Relaxed crystal structures

YIrC2 (P4/nmm), relaxed in r2SCAN:
{"group": "P4/nmm", "origin": 2, "cell": {"a": 3.743, "c": 7.448}, "sites": [["Y", "2c", 0.25, 0.25, 0.34], ["Ir", "2a", 0.75, 0.25, 0], ["C", "2c", 0.25, 0.25, 0.6585], ["C", "2c", 0.25, 0.25, 0.8469]]}

LuCoC2 (P4/nmm), relaxed in r2SCAN:
{"group": "P4/nmm", "origin": 2, "cell": {"a": 3.429, "c": 7.256}, "sites": [["Lu", "2c", 0.25, 0.25, 0.3383], ["Co", "2a", 0.75, 0.25, 0], ["C", "2c", 0.25, 0.25, 0.6581], ["C", "2c", 0.25, 0.25, 0.8544]]}
